Relaxed structures from a DFT study of these cases:
- HfCl4 adsorbed on a full inhibitor layer of ethanethiol (bound by EtSH + OH* → C2H5S* + H2O; 3.3 per nm²) on amorphous HfO2 with 6.7 OH per nm²
- the reaction O-H* + HfCl4 → O-HfCl3* + HCl at a full inhibitor layer of ethanethiol (bound by EtSH + OH* → C2H5S* + H2O; 3.3 per nm²) on amorphous HfO2 with 6.7 OH per nm²
- the reaction [C2H5S]* + HfCl4 → Cl* + [C2H5S]HfCl3 at a full inhibitor layer of ethanethiol (bound by EtSH + OH* → C2H5S* + H2O; 3.3 per nm²) on amorphous HfO2 with 6.7 OH per nm²
- the reaction HfCl4 → HfCl3* + Cl* at a full inhibitor layer of ethanethiol (bound by EtSH + OH* → C2H5S* + H2O; 3.3 per nm²) on amorphous HfO2 with 6.7 OH per nm²
- HfCl4 adsorbed on a full inhibitor layer of ethanethiol (bound by EtSH + OH* → C2H5S* + H2O; 3.3 per nm²), less one molecule per cell, on amorphous HfO2 with 6.7 OH per nm²
- the reaction [C2H5S]* + HfCl4 → Cl* + [C2H5S]HfCl3 at a full inhibitor layer of ethanethiol (bound by EtSH + OH* → C2H5S* + H2O; 3.3 per nm²), less one molecule per cell, on amorphous HfO2 with 6.7 OH per nm²
- the reaction O-H* + HfCl4 → O-HfCl3* + HCl at a full inhibitor layer of ethanethiol (bound by EtSH + OH* → C2H5S* + H2O; 3.3 per nm²), less one molecule per cell, on amorphous HfO2 with 6.7 OH per nm²

They can include metastable forms and reference structures, such as a clean host or a free molecule. Learned potentials proposed many of the starting structures, and made any amorphous part.

A slab (C8Cl3H29Hf29O59S4), relaxed in r2SCAN+rVV10 with the first 49 atoms held:
132
Lattice="11.0452 0 0 -0.3012 10.8186 0 0 0 30" pbc="T T F"
H 3.936 6.808 6
O 4.147 7.473 6.655
H 0.503 1.544 7.021
H 2.618 3.776 7.005
O 1.034 0.885 7.479
O 1.971 3.436 7.627
H 6.892 8.544 7.691
O 1.544 9.102 7.87
O 9.528 8.735 8.066
Hf 3.057 7.979 8.209
H 4.377 10.627 8.22
O 2.018 6.307 8.3
O 4.565 9.685 8.312
O 6.901 8.257 8.61
Hf -0.088 9.996 8.559
O 10.165 4.413 8.75
Hf 2.333 1.742 8.914
O 4.261 1.958 8.916
Hf 1.026 4.792 8.981
H 6.879 6.044 8.958
O 9.872 0.572 9.287
O 6.962 5.309 9.578
O 7.571 2.533 9.751
Hf 8.725 8.243 9.782
O 1.72 0.124 9.932
Hf 5.617 9.168 10.042
O 1.548 3.061 10.13
Hf 8.717 4.309 10.109
O 3.958 7.954 10.117
Hf 5.618 2.347 10.356
O 9.403 6.454 10.389
O 10.53 9.066 10.431
O 5.564 0.263 10.567
Hf 8.797 1.012 10.78
O 7.66 9.826 10.836
O 0.983 5.385 10.872
O 5.046 4.194 10.951
O 6.887 7.56 10.973
O 9.74 2.813 11.216
Hf 6.206 5.764 11.69
O 1.466 8.172 11.661
Hf 0.733 10.249 11.7
Hf -0.152 6.857 11.828
Hf 0.517 3.438 11.92
O 7.726 4.499 11.956
O 4.279 2.079 12.061
O 6.846 1.814 12.203
Hf 3.387 7.977 12.179
O 5.192 9.052 12.168
O 9.973 0.187 12.257
O 1.009 1.495 12.355
O 4.194 6.156 12.361
O 10.276 5.046 12.616
O 2.808 10.183 12.598
Hf 5.135 0.316 12.687
Hf 7.379 8.707 12.739
Hf 4.045 3.973 12.813
O 9.41 8.12 12.813
O 2.049 4.095 13.142
O 6.821 6.865 13.397
O 6.674 10.441 13.521
Hf 7.408 3.17 13.579
O 5.801 4.373 13.617
O 0.437 9.907 13.722
O 0.411 6.837 13.933
Hf 10.782 1.07 13.991
O -0.039 3.15 14.209
O 8.85 1.776 14.294
O 3.026 8.067 14.278
O 3.813 2.771 14.548
Hf 10.263 5.126 14.601
O 4.433 0.132 14.66
Hf 10.139 8.6 14.756
Hf 2.228 10.079 14.767
O 8.265 4.72 14.855
H 4.805 7.079 14.926
O 7.877 8.696 14.928
O 6.464 1.864 14.959
O 1.572 1.218 15.074
Hf 1.92 3.337 15.064
Hf 7.894 0.217 15.152
O 3.292 5.254 15.171
Hf 7.474 6.631 15.284
O 9.586 10.515 15.344
Hf 1.879 6.82 15.429
O 9.498 6.821 15.591
O 5.346 6.8 15.686
O 0.817 4.994 15.837
O 0.949 8.62 15.829
Hf 4.707 1.706 15.962
H 6.522 3.595 16.652
O 5.568 3.535 16.776
Hf 4.434 5.264 16.815
O 3.074 3.184 16.916
S 3.152 10.537 17.208
S 6.816 0.586 17.415
O 2.8 6.559 17.374
H 0.076 10.6 17.408
H 0.9 1.443 17.672
S 6.833 6.215 17.734
H 2.605 3.055 17.753
H 5.982 9.096 17.857
C 0.848 0.452 18.125
H 8.905 5.079 18.118
H 8.478 9.28 18.21
H 7.518 4.043 18.508
C 6.414 9.898 18.456
C 1.907 10.755 18.542
C 7.935 5.047 18.619
Cl -0.133 7.232 18.563
H 0.206 0.52 19.007
H 4.191 2.519 18.989
C 7.776 9.528 19.009
H 1.812 9.768 18.995
Hf 1.926 6.16 19.085
H 5.704 10.132 19.249
H 2.674 0.587 19.286
Cl 0.878 4.021 19.365
S 4.194 4.889 19.447
H 8.201 10.349 19.589
H 7.688 8.651 19.653
C 4.151 3.11 19.905
C 8.074 5.418 20.083
H 8.534 6.4 20.189
H 6.272 2.904 20.277
H 3.195 2.929 20.396
H 8.718 4.691 20.584
H 7.103 5.429 20.578
C 5.325 2.756 20.797
Cl 2.525 7.625 20.816
H 5.257 1.703 21.083
H 5.33 3.359 21.705

A slab (C8H30Hf28O59S4), relaxed in r2SCAN+rVV10 with the first 49 atoms held:
129
Lattice="11.0452 0 0 -0.3012 10.8186 0 0 0 30" pbc="T T F"
H 3.936 6.808 6
O 4.147 7.473 6.655
H 0.503 1.544 7.021
H 2.618 3.776 7.005
O 1.034 0.885 7.479
O 1.971 3.436 7.627
H 6.892 8.544 7.691
O 1.544 9.102 7.87
O 9.528 8.735 8.066
Hf 3.057 7.979 8.209
H 4.377 10.627 8.22
O 2.018 6.307 8.3
O 4.565 9.685 8.312
O 6.901 8.257 8.61
Hf -0.088 9.996 8.559
O 10.165 4.413 8.75
Hf 2.333 1.742 8.914
O 4.261 1.958 8.916
Hf 1.026 4.792 8.981
H 6.879 6.044 8.958
O 9.872 0.572 9.287
O 6.962 5.309 9.578
O 7.571 2.533 9.751
Hf 8.725 8.243 9.782
O 1.72 0.124 9.932
Hf 5.617 9.168 10.042
O 1.548 3.061 10.13
Hf 8.717 4.309 10.109
O 3.958 7.954 10.117
Hf 5.618 2.347 10.356
O 9.403 6.454 10.389
O 10.53 9.066 10.431
O 5.564 0.263 10.567
Hf 8.797 1.012 10.78
O 7.66 9.826 10.836
O 0.983 5.385 10.872
O 5.046 4.194 10.951
O 6.887 7.56 10.973
O 9.74 2.813 11.216
Hf 6.206 5.764 11.69
O 1.466 8.172 11.661
Hf 0.733 10.249 11.7
Hf -0.152 6.857 11.828
Hf 0.517 3.438 11.92
O 7.726 4.499 11.956
O 4.279 2.079 12.061
O 6.846 1.814 12.203
Hf 3.387 7.977 12.179
O 5.192 9.052 12.168
O 9.968 0.189 12.26
O 1.005 1.501 12.359
O 4.178 6.153 12.361
O 10.283 5.031 12.613
O 2.801 10.186 12.593
Hf 5.134 0.317 12.682
Hf 7.378 8.715 12.739
Hf 4.022 3.962 12.799
O 9.398 8.118 12.797
O 2.038 4.134 13.186
O 6.83 6.868 13.398
O 6.659 10.448 13.545
Hf 7.378 3.186 13.594
O 5.774 4.395 13.606
O 0.424 9.892 13.711
O 0.394 6.847 13.91
Hf 10.777 1.071 13.992
O 8.84 1.798 14.28
O -0.026 3.14 14.269
O 3.035 8.066 14.263
O 3.796 2.782 14.532
O 4.42 0.167 14.642
Hf 10.279 5.122 14.597
Hf 10.127 8.609 14.743
Hf 2.227 10.094 14.741
O 8.273 4.745 14.808
O 7.897 8.698 14.918
O 6.462 1.937 15.039
O 1.575 1.157 15.053
Hf 1.935 3.317 15.145
H 4.88 7.456 15.112
Hf 7.882 0.262 15.156
Hf 7.5 6.645 15.273
O 9.573 10.535 15.349
O 3.285 5.216 15.437
Hf 1.88 6.836 15.41
O 9.516 6.827 15.607
O 5.46 7.045 15.779
O 0.906 8.599 15.834
O 0.819 5.028 15.86
Hf 4.633 1.718 15.998
H 6.315 3.629 16.758
O 2.87 2.657 16.921
O 5.354 3.622 16.852
Hf 4.489 5.551 16.941
H 8.747 3.704 17.104
O 3.033 7.122 17.154
S 3.126 10.414 17.22
S 6.775 0.568 17.416
H 1.179 0.378 17.516
H 3.149 8.037 17.471
H 2.991 3.212 17.732
H 9.75 4.998 17.785
S 6.947 6.136 17.795
H 6.023 9.057 17.835
C 9.022 4.22 18.027
H 8.513 9.312 18.137
C 1.941 0.023 18.21
H 0.871 8.83 18.37
C 6.439 9.865 18.438
H 1.36 5.586 18.547
H 9.505 3.492 18.684
C 7.805 4.801 18.722
H 2.227 0.858 18.849
H 7.059 4.034 18.931
C 7.822 9.523 18.958
C 1.15 9.658 19.023
S 3.537 4.721 19.128
H 5.741 10.065 19.251
C 1.94 5.562 19.471
H 8.235 10.346 19.543
H 7.773 8.632 19.586
H 0.271 9.945 19.607
H 8.085 5.255 19.673
H 1.918 9.312 19.719
H 2.155 6.591 19.755
H 0.965 3.805 20.272
C 1.181 4.835 20.564
H 0.232 5.34 20.763
H 1.755 4.806 21.491

A slab (C8H30Hf28O59S4), relaxed in r2SCAN+rVV10 with the first 49 atoms held:
129
Lattice="11.0452 0 0 -0.3012 10.8186 0 0 0 30" pbc="T T F"
H 3.936 6.808 6
O 4.147 7.473 6.655
H 0.503 1.544 7.021
H 2.618 3.776 7.005
O 1.034 0.885 7.479
O 1.971 3.436 7.627
H 6.892 8.544 7.691
O 1.544 9.102 7.87
O 9.528 8.735 8.066
Hf 3.057 7.979 8.209
H 4.377 10.627 8.22
O 2.018 6.307 8.3
O 4.565 9.685 8.312
O 6.901 8.257 8.61
Hf -0.088 9.996 8.559
O 10.165 4.413 8.75
Hf 2.333 1.742 8.914
O 4.261 1.958 8.916
Hf 1.026 4.792 8.981
H 6.879 6.044 8.958
O 9.872 0.572 9.287
O 6.962 5.309 9.578
O 7.571 2.533 9.751
Hf 8.725 8.243 9.782
O 1.72 0.124 9.932
Hf 5.617 9.168 10.042
O 1.548 3.061 10.13
Hf 8.717 4.309 10.109
O 3.958 7.954 10.117
Hf 5.618 2.347 10.356
O 9.403 6.454 10.389
O 10.53 9.066 10.431
O 5.564 0.263 10.567
Hf 8.797 1.012 10.78
O 7.66 9.826 10.836
O 0.983 5.385 10.872
O 5.046 4.194 10.951
O 6.887 7.56 10.973
O 9.74 2.813 11.216
Hf 6.206 5.764 11.69
O 1.466 8.172 11.661
Hf 0.733 10.249 11.7
Hf -0.152 6.857 11.828
Hf 0.517 3.438 11.92
O 7.726 4.499 11.956
O 4.279 2.079 12.061
O 6.846 1.814 12.203
Hf 3.387 7.977 12.179
O 5.192 9.052 12.168
O 9.976 0.197 12.26
O 1.013 1.506 12.358
O 4.172 6.146 12.363
O 10.29 5.033 12.607
O 2.808 10.201 12.59
Hf 5.142 0.312 12.687
Hf 7.38 8.72 12.739
Hf 3.985 3.94 12.751
O 9.401 8.126 12.796
O 2.033 4.139 13.204
O 6.849 6.881 13.408
O 5.764 4.368 13.518
O 6.655 10.454 13.55
Hf 7.41 3.162 13.606
O 0.428 9.909 13.715
O 0.381 6.86 13.917
Hf 10.794 1.084 13.999
O 2.95 8.09 14.237
O 8.841 1.782 14.276
O -0.023 3.149 14.269
O 4.408 0.199 14.65
O 3.845 2.882 14.59
Hf 10.265 5.13 14.598
H 5.524 5.24 14.665
Hf 10.124 8.62 14.747
Hf 2.226 10.108 14.738
O 8.276 4.749 14.807
O 7.894 8.733 14.908
O 6.443 1.928 15.009
O 1.595 1.188 15.06
Hf 7.892 0.238 15.172
Hf 1.937 3.369 15.188
Hf 7.506 6.668 15.299
Hf 1.85 6.874 15.417
O 9.585 10.547 15.36
O 5.671 5.793 15.502
O 3.163 5.245 15.569
O 9.525 6.838 15.633
O 0.756 5.033 15.89
O 0.879 8.636 15.859
Hf 4.661 1.729 16.011
O 2.901 2.68 16.96
Hf 4.36 5.657 17.084
O 3.073 7.307 17.13
S 3.147 10.447 17.235
S 6.823 0.625 17.44
H 3.184 8.249 17.382
H 1.209 0.421 17.555
S 5.891 3.66 17.594
H 2.995 3.317 17.704
S 6.473 7.172 17.677
C 1.976 0.058 18.24
H 8.634 5.201 18.319
H 9.405 6.792 18.259
H 6.027 9.295 18.332
H 0.883 8.877 18.391
O 3.261 4.841 18.592
C 6.508 10.172 18.748
H 2.427 5.258 18.824
H 2.27 0.891 18.88
C 8.778 6.136 18.865
H 7.555 9.924 18.937
C 1.187 9.69 19.051
C 7.445 6.787 19.177
H 5.182 2.112 19.289
C 5.593 3.121 19.323
H 7.641 2.505 19.653
H 7.579 7.727 19.716
H 1.966 9.322 19.723
H 0.326 9.983 19.657
H 5.056 -0.001 19.828
H 4.837 3.774 19.754
H 9.31 5.912 19.795
H 6.817 6.139 19.788
C 5.802 10.581 20.024
C 6.888 3.146 20.115
H 7.299 4.154 20.166
H 6.573 0.611 20.516
H 5.822 9.735 20.718
H 6.714 2.803 21.139

A slab (C8Cl4H30Hf29O59S4), relaxed in r2SCAN+rVV10 with the first 49 atoms held:
134
Lattice="11.0452 0 0 -0.3012 10.8186 0 0 0 30" pbc="T T F"
H 3.936 6.808 6
O 4.147 7.473 6.655
H 0.503 1.544 7.021
H 2.618 3.776 7.005
O 1.034 0.885 7.479
O 1.971 3.436 7.627
H 6.892 8.544 7.691
O 1.544 9.102 7.87
O 9.528 8.735 8.066
Hf 3.057 7.979 8.209
H 4.377 10.627 8.22
O 2.018 6.307 8.3
O 4.565 9.685 8.312
O 6.901 8.257 8.61
Hf -0.088 9.996 8.559
O 10.165 4.413 8.75
Hf 2.333 1.742 8.914
O 4.261 1.958 8.916
Hf 1.026 4.792 8.981
H 6.879 6.044 8.958
O 9.872 0.572 9.287
O 6.962 5.309 9.578
O 7.571 2.533 9.751
Hf 8.725 8.243 9.782
O 1.72 0.124 9.932
Hf 5.617 9.168 10.042
O 1.548 3.061 10.13
Hf 8.717 4.309 10.109
O 3.958 7.954 10.117
Hf 5.618 2.347 10.356
O 9.403 6.454 10.389
O 10.53 9.066 10.431
O 5.564 0.263 10.567
Hf 8.797 1.012 10.78
O 7.66 9.826 10.836
O 0.983 5.385 10.872
O 5.046 4.194 10.951
O 6.887 7.56 10.973
O 9.74 2.813 11.216
Hf 6.206 5.764 11.69
O 1.466 8.172 11.661
Hf 0.733 10.249 11.7
Hf -0.152 6.857 11.828
Hf 0.517 3.438 11.92
O 7.726 4.499 11.956
O 4.279 2.079 12.061
O 6.846 1.814 12.203
Hf 3.387 7.977 12.179
O 5.192 9.052 12.168
O 9.971 0.19 12.259
O 1.007 1.504 12.348
O 4.169 6.145 12.357
O 10.294 5.037 12.619
O 2.804 10.201 12.59
Hf 5.142 0.312 12.682
Hf 7.374 8.722 12.744
Hf 3.998 3.947 12.754
O 9.399 8.104 12.796
O 2.042 4.153 13.195
O 6.797 6.897 13.434
O 5.767 4.381 13.535
Hf 7.401 3.161 13.615
O 6.647 10.455 13.553
O 0.42 9.895 13.706
O 0.393 6.851 13.936
Hf 10.785 1.076 13.987
O 2.964 8.091 14.229
O 8.836 1.77 14.276
O -0.022 3.144 14.251
O 3.849 2.883 14.582
Hf 10.276 5.127 14.613
O 4.4 0.184 14.651
Hf 10.134 8.601 14.748
Hf 2.208 10.1 14.742
O 8.29 4.739 14.808
H 5.52 5.133 14.839
O 7.92 8.743 14.883
O 1.591 1.175 15.02
O 6.42 1.951 15.014
Hf 1.938 3.34 15.145
Hf 7.924 0.208 15.17
Hf 7.501 6.659 15.3
Hf 1.893 6.88 15.418
O 9.609 10.54 15.367
O 3.207 5.28 15.63
O 9.514 6.828 15.641
O 5.727 5.667 15.668
O 0.899 8.637 15.847
O 0.784 4.997 15.912
Hf 4.648 1.684 15.993
O 2.833 2.585 16.884
O 3.155 7.394 17.083
Hf 4.366 5.729 17.205
S 3.115 10.47 17.258
S 6.847 0.713 17.362
H 3.221 8.337 17.358
H 1.293 0.71 17.562
H 1.791 4.883 17.591
S 6.52 7.413 17.597
H 2.898 3.119 17.688
Cl 5.402 3.543 17.891
O 2.552 4.888 18.205
H 8.418 5.096 18.204
C 1.968 0.202 18.25
H 0.605 9.143 18.258
H 8.749 9.911 18.495
H 8.601 7.562 18.736
H 6.261 9.635 18.795
C 6.743 10.603 18.915
H 2.35 0.943 18.952
C 7.695 6.996 18.954
C 0.978 9.881 18.967
C 7.995 5.524 19.118
Cl 0.206 6.471 19.181
C 8.211 10.461 19.271
H 8.986 0.619 19.379
H 7.101 4.964 19.379
H 4.716 8.435 19.441
H 0.135 10.271 19.542
H 6.504 0.364 19.665
H 1.646 9.382 19.671
H 8.73 5.394 19.915
H 7.253 7.409 19.863
S 4.464 6.124 19.964
Hf 2.063 5.399 20.171
H 8.324 9.918 20.213
C 4.284 7.93 20.304
H 3.222 8.177 20.329
Cl 1.699 3.184 20.798
H 6.021 8.112 21.585
C 4.952 8.328 21.603
H 4.821 9.401 21.764
Cl 1.852 6.518 22.248
H 4.509 7.8 22.447

A slab (C8Cl4H30Hf29O59S4), relaxed in r2SCAN+rVV10 with the first 49 atoms held:
134
Lattice="11.0452 0 0 -0.3012 10.8186 0 0 0 30" pbc="T T F"
H 3.936 6.808 6
O 4.147 7.473 6.655
H 0.503 1.544 7.021
H 2.618 3.776 7.005
O 1.034 0.885 7.479
O 1.971 3.436 7.627
H 6.892 8.544 7.691
O 1.544 9.102 7.87
O 9.528 8.735 8.066
Hf 3.057 7.979 8.209
H 4.377 10.627 8.22
O 2.018 6.307 8.3
O 4.565 9.685 8.312
O 6.901 8.257 8.61
Hf -0.088 9.996 8.559
O 10.165 4.413 8.75
Hf 2.333 1.742 8.914
O 4.261 1.958 8.916
Hf 1.026 4.792 8.981
H 6.879 6.044 8.958
O 9.872 0.572 9.287
O 6.962 5.309 9.578
O 7.571 2.533 9.751
Hf 8.725 8.243 9.782
O 1.72 0.124 9.932
Hf 5.617 9.168 10.042
O 1.548 3.061 10.13
Hf 8.717 4.309 10.109
O 3.958 7.954 10.117
Hf 5.618 2.347 10.356
O 9.403 6.454 10.389
O 10.53 9.066 10.431
O 5.564 0.263 10.567
Hf 8.797 1.012 10.78
O 7.66 9.826 10.836
O 0.983 5.385 10.872
O 5.046 4.194 10.951
O 6.887 7.56 10.973
O 9.74 2.813 11.216
Hf 6.206 5.764 11.69
O 1.466 8.172 11.661
Hf 0.733 10.249 11.7
Hf -0.152 6.857 11.828
Hf 0.517 3.438 11.92
O 7.726 4.499 11.956
O 4.279 2.079 12.061
O 6.846 1.814 12.203
Hf 3.387 7.977 12.179
O 5.192 9.052 12.168
O 9.953 0.189 12.261
O 0.999 1.499 12.346
O 4.171 6.151 12.356
O 10.289 5.043 12.621
O 2.793 10.176 12.585
Hf 5.149 0.319 12.676
Hf 7.377 8.707 12.74
Hf 4.032 3.966 12.789
O 9.405 8.106 12.798
O 2.054 4.14 13.194
O 6.789 6.883 13.403
O 6.66 10.442 13.537
Hf 7.363 3.184 13.619
O 5.775 4.409 13.598
O 0.404 9.897 13.695
O 0.431 6.832 13.944
Hf 10.75 1.068 13.976
O -0.034 3.133 14.224
O 8.824 1.795 14.297
O 3.019 8.058 14.288
O 4.396 0.144 14.628
O 3.832 2.843 14.569
Hf 10.284 5.115 14.603
Hf 10.124 8.612 14.745
Hf 2.198 10.073 14.728
O 8.278 4.748 14.788
O 7.905 8.702 14.904
O 1.569 1.165 15.013
O 6.417 1.899 15.009
Hf 1.926 3.264 15.106
H 4.854 7.383 15.089
Hf 7.88 0.233 15.159
Hf 7.496 6.641 15.276
O 9.575 10.536 15.346
Hf 1.864 6.864 15.472
O 3.351 5.407 15.62
O 9.513 6.822 15.568
O 5.435 7.106 15.82
O 0.918 8.665 15.809
O 0.854 4.968 15.861
Hf 4.62 1.639 15.976
O 2.813 2.599 16.881
Hf 4.463 5.837 17.196
S 3.068 10.449 17.235
H 8.3 3.622 17.315
S 6.734 0.489 17.375
O 2.959 7.369 17.406
H 1.226 0.66 17.491
Cl 5.513 3.568 17.466
H 1.87 4.843 17.534
H 9.655 4.777 17.469
H 3.121 8.351 17.458
H 2.949 3.186 17.638
S 7.044 6.381 17.778
H 6.052 8.996 17.948
C 8.881 4.228 18.01
C 1.854 0.087 18.174
O 2.586 4.962 18.189
Cl 0.017 7.006 18.342
H 8.521 9.353 18.264
H 1.057 9.959 18.394
C 6.427 9.863 18.494
H 9.387 3.561 18.715
C 8.003 5.188 18.789
C 7.814 9.617 19.055
H 2.597 1.838 19.22
H 5.707 10.109 19.276
C 2.161 0.865 19.439
H 7.26 4.653 19.383
H 8.612 5.8 19.457
Hf 2.038 6.476 19.521
H 8.191 10.503 19.569
H 7.793 8.786 19.764
S 4.491 5.84 19.886
H 1.236 1.031 19.997
H 2.846 0.321 20.085
H 5.187 8.089 20.383
H 6.521 6.929 20.454
Cl 2.476 8.548 20.566
C 5.487 7.108 20.75
Cl 1.046 5.209 21.212
C 5.314 6.999 22.253
H 4.278 7.172 22.542
H 5.612 6.013 22.611
H 5.937 7.748 22.748

A slab (C8H30Hf28O59S4), relaxed in r2SCAN+rVV10 with the first 49 atoms held:
129
Lattice="11.0452 0 0 -0.3012 10.8186 0 0 0 30" pbc="T T F"
H 3.936 6.808 6
O 4.147 7.473 6.655
H 0.503 1.544 7.021
H 2.618 3.776 7.005
O 1.034 0.885 7.479
O 1.971 3.436 7.627
H 6.892 8.544 7.691
O 1.544 9.102 7.87
O 9.528 8.735 8.066
Hf 3.057 7.979 8.209
H 4.377 10.627 8.22
O 2.018 6.307 8.3
O 4.565 9.685 8.312
O 6.901 8.257 8.61
Hf -0.088 9.996 8.559
O 10.165 4.413 8.75
Hf 2.333 1.742 8.914
O 4.261 1.958 8.916
Hf 1.026 4.792 8.981
H 6.879 6.044 8.958
O 9.872 0.572 9.287
O 6.962 5.309 9.578
O 7.571 2.533 9.751
Hf 8.725 8.243 9.782
O 1.72 0.124 9.932
Hf 5.617 9.168 10.042
O 1.548 3.061 10.13
Hf 8.717 4.309 10.109
O 3.958 7.954 10.117
Hf 5.618 2.347 10.356
O 9.403 6.454 10.389
O 10.53 9.066 10.431
O 5.564 0.263 10.567
Hf 8.797 1.012 10.78
O 7.66 9.826 10.836
O 0.983 5.385 10.872
O 5.046 4.194 10.951
O 6.887 7.56 10.973
O 9.74 2.813 11.216
Hf 6.206 5.764 11.69
O 1.466 8.172 11.661
Hf 0.733 10.249 11.7
Hf -0.152 6.857 11.828
Hf 0.517 3.438 11.92
O 7.726 4.499 11.956
O 4.279 2.079 12.061
O 6.846 1.814 12.203
Hf 3.387 7.977 12.179
O 5.192 9.052 12.168
O 9.966 0.204 12.261
O 1.008 1.506 12.363
O 4.171 6.15 12.352
O 10.304 5.032 12.599
O 2.787 10.194 12.583
Hf 5.143 0.323 12.673
Hf 4.023 3.972 12.783
O 9.373 8.106 12.796
Hf 7.367 8.708 12.752
O 2.052 4.163 13.227
O 6.772 6.866 13.441
O 6.662 10.451 13.512
Hf 7.367 3.173 13.6
O 5.779 4.419 13.584
O 0.391 9.896 13.707
O 0.347 6.868 13.946
Hf 10.781 1.081 13.998
O 2.959 8.091 14.243
O 8.834 1.785 14.289
O -0.012 3.147 14.269
O 4.376 0.149 14.636
O 3.839 2.864 14.551
Hf 10.299 5.124 14.583
O 8.33 4.71 14.689
Hf 2.171 10.068 14.736
Hf 10.084 8.578 14.757
O 6.4 1.85 14.929
O 7.852 8.704 14.916
Hf 7.898 0.224 15.133
O 1.582 1.188 15.065
Hf 1.965 3.342 15.187
Hf 7.405 6.498 15.261
Hf 1.898 6.85 15.444
O 9.574 10.526 15.352
O 9.389 6.791 15.63
O 3.339 5.367 15.705
O 0.85 8.624 15.838
Hf 4.642 1.66 15.927
O 0.834 5.029 15.853
H 5.56 8.153 16.281
O 5.815 7.238 16.457
S 6.28 4.365 16.8
O 3.015 2.66 16.916
H 8.971 3.158 17.112
O 2.874 7.392 17.221
S 3.123 10.437 17.212
S 6.792 0.738 17.357
Hf 4.301 5.897 17.402
H 9.265 4.876 17.47
H 2.92 8.334 17.486
H 1.448 0.858 17.69
H 3.083 3.333 17.661
C 8.844 3.945 17.86
H 8.698 9.73 18.124
C 1.98 0.079 18.234
C 7.388 4.11 18.249
H 1.046 10.008 18.276
H 6.205 9.393 18.379
O 3.219 4.615 18.508
H 7.014 3.208 18.734
H 9.43 3.673 18.742
C 6.687 10.321 18.685
H 7.234 4.945 18.928
C 8.166 10.137 18.988
H 7.242 7.295 19.14
H 8.931 0.273 19.241
H 3.39 4.527 19.449
H 3.038 1.429 19.543
H 6.143 10.705 19.549
C 2.403 0.543 19.613
S 5.054 6.467 19.775
H 8.308 9.453 19.826
C 6.659 7.281 20.066
H 2.656 10.582 20.14
H 1.525 0.802 20.21
H 6.452 8.316 20.336
H 7.649 5.568 20.963
C 7.431 6.612 21.192
H 8.379 7.128 21.37
H 6.85 6.63 22.114

A slab (C8H30Hf28O59S4), relaxed in r2SCAN+rVV10 with the first 49 atoms held:
129
Lattice="11.0452 0 0 -0.3012 10.8186 0 0 0 30" pbc="T T F"
H 3.936 6.808 6
O 4.147 7.473 6.655
H 0.503 1.544 7.021
H 2.618 3.776 7.005
O 1.034 0.885 7.479
O 1.971 3.436 7.627
H 6.892 8.544 7.691
O 1.544 9.102 7.87
O 9.528 8.735 8.066
Hf 3.057 7.979 8.209
H 4.377 10.627 8.22
O 2.018 6.307 8.3
O 4.565 9.685 8.312
O 6.901 8.257 8.61
Hf -0.088 9.996 8.559
O 10.165 4.413 8.75
Hf 2.333 1.742 8.914
O 4.261 1.958 8.916
Hf 1.026 4.792 8.981
H 6.879 6.044 8.958
O 9.872 0.572 9.287
O 6.962 5.309 9.578
O 7.571 2.533 9.751
Hf 8.725 8.243 9.782
O 1.72 0.124 9.932
Hf 5.617 9.168 10.042
O 1.548 3.061 10.13
Hf 8.717 4.309 10.109
O 3.958 7.954 10.117
Hf 5.618 2.347 10.356
O 9.403 6.454 10.389
O 10.53 9.066 10.431
O 5.564 0.263 10.567
Hf 8.797 1.012 10.78
O 7.66 9.826 10.836
O 0.983 5.385 10.872
O 5.046 4.194 10.951
O 6.887 7.56 10.973
O 9.74 2.813 11.216
Hf 6.206 5.764 11.69
O 1.466 8.172 11.661
Hf 0.733 10.249 11.7
Hf -0.152 6.857 11.828
Hf 0.517 3.438 11.92
O 7.726 4.499 11.956
O 4.279 2.079 12.061
O 6.846 1.814 12.203
Hf 3.387 7.977 12.179
O 5.192 9.052 12.168
O 9.97 0.188 12.259
O 1.007 1.501 12.359
O 4.176 6.151 12.356
O 10.281 5.032 12.61
O 2.802 10.185 12.591
Hf 5.131 0.315 12.683
Hf 7.378 8.715 12.735
Hf 4.022 3.962 12.8
O 9.397 8.115 12.797
O 2.038 4.135 13.185
O 6.822 6.871 13.393
O 6.66 10.446 13.54
Hf 7.375 3.185 13.6
O 5.773 4.397 13.611
O 0.426 9.892 13.711
O 0.399 6.847 13.909
Hf 10.78 1.072 13.993
O 8.84 1.796 14.28
O -0.025 3.141 14.266
O 3.038 8.062 14.265
O 3.79 2.774 14.535
O 4.418 0.156 14.643
Hf 10.279 5.124 14.592
Hf 10.133 8.608 14.741
Hf 2.224 10.088 14.746
O 8.279 4.739 14.825
O 7.9 8.704 14.913
O 6.454 1.92 15.029
O 1.575 1.156 15.055
Hf 1.933 3.324 15.148
H 4.879 7.513 15.138
Hf 7.884 0.256 15.151
Hf 7.504 6.657 15.263
O 9.577 10.534 15.349
O 3.286 5.208 15.433
Hf 1.887 6.826 15.413
O 9.519 6.83 15.603
O 5.466 7.088 15.791
O 0.913 8.596 15.833
O 0.814 5.029 15.86
Hf 4.631 1.71 15.993
O 5.329 3.612 16.831
O 2.852 2.67 16.933
H 6.285 3.574 16.942
Hf 4.524 5.557 16.919
O 3.04 7.107 17.162
S 3.124 10.411 17.223
S 6.771 0.563 17.412
H 8.089 3.939 17.405
H 3.155 8.029 17.461
H 1.196 0.417 17.552
H 2.942 3.208 17.746
S 7.011 6.071 17.74
H 5.998 9.057 17.825
H 9.904 5.522 18.062
H 8.498 9.278 18.078
C 1.951 0.019 18.232
C 7.961 4.599 18.27
H 0.819 8.846 18.331
C 6.438 9.854 18.427
H 1.124 6.003 18.745
C 9.321 4.99 18.815
H 2.26 0.825 18.898
C 7.827 9.491 18.915
H 7.351 4.086 19.016
C 1.135 9.64 19.009
H 9.875 4.095 19.108
S 3.81 4.746 19.181
H 5.759 10.058 19.256
H 7.782 8.595 19.538
H 8.263 10.306 19.496
H 0.276 9.935 19.618
H 9.223 5.636 19.688
H 3.204 7.014 19.728
H 1.901 9.243 19.679
C 1.35 5.907 19.807
C 2.841 6.037 20.047
H 0.989 4.934 20.144
H 0.803 6.686 20.349
H 3.077 5.926 21.107
